Relaxed point defects in MgSe (P63mc)

Each is one defect in a periodic cell, named by the atoms that it adds and removes. Nearby atoms may have rearranged, and its site needn't be the most stable one. Unless it was free, the lattice is the bulk crystal's, which may come from another functional.

One Mg vacancy (Mg35Se36), relaxed in r2SCAN:
71
Lattice="-12.669 0 0 6.3345 -10.9717 0 0 0 13.6251" pbc="T T T"
Se -4.891 -9.367 0.21
Mg -2.327 -8.443 0.256
Mg -10.744 -1.078 0.256
Se -5.902 -8.783 2.346
Se 2.204 -8.542 2.519
Se -8.392 -4.952 2.519
Se -4.105 -4.871 2.506
Se -2.057 -1.324 2.506
Se 0.067 -4.915 2.55
Se -6.288 -1.246 2.553
Se -1.965 -8.547 2.795
Se -10.473 -1.34 2.795
Mg 4.322 -9.844 3.096
Mg -6.206 -6.136 3.096
Mg 0.174 -9.806 3.423
Mg -2.035 -6.066 3.439
Mg 2.171 -6.13 3.396
Mg -8.313 -2.562 3.423
Mg -4.188 -2.459 3.383
Mg 0.013 -2.519 3.439
Mg -3.952 -9.909 3.624
Se 4.291 -9.768 5.747
Se -6.287 -6.147 5.747
Se 0.098 -9.801 5.996
Se -2.078 -6.072 6.004
Se 2.144 -6.114 5.985
Se -8.356 -2.499 5.996
Se -4.193 -2.455 5.968
Se -0.004 -2.479 6.004
Se -4.172 -9.782 6.235
Mg 2.213 -8.565 6.784
Mg -6.423 -8.482 6.757
Mg -1.939 -8.487 6.802
Mg -8.368 -4.949 6.784
Mg -4.238 -4.906 6.773
Mg -10.512 -1.392 6.802
Mg -2.093 -1.191 6.773
Mg 0.037 -4.898 6.866
Mg -6.283 -1.249 6.859
Mg -4.264 -9.729 9.093
Se -6.435 -8.475 9.327
Se -2.084 -8.497 9.38
Se 2.102 -8.543 9.37
Se -8.443 -4.864 9.37
Se -4.269 -4.878 9.35
Se -0.022 -4.864 9.432
Se -10.575 -1.262 9.38
Se -6.368 -1.2 9.427
Se -2.133 -1.178 9.35
Mg -2.162 -6.064 10.235
Mg 2.115 -6.097 10.212
Mg -4.236 -2.43 10.186
Mg -0.052 -2.41 10.235
Mg -0.006 -9.739 10.281
Mg -8.461 -2.439 10.281
Mg 4.184 -9.75 10.353
Mg -6.356 -6.063 10.353
Se -2.188 -6.093 12.814
Se 2.053 -6.061 12.776
Se -4.308 -2.389 12.751
Se -0.04 -2.373 12.814
Se -0.247 -9.667 12.859
Se 4.143 -9.705 12.857
Se -6.416 -6.05 12.857
Se -8.643 -2.267 12.859
Mg 2.032 -8.541 13.538
Mg -8.48 -4.804 13.538
Mg -4.336 -4.834 13.527
Mg -2.204 -1.142 13.527
Mg -0.051 -4.847 13.581
Mg -6.419 -1.17 13.584
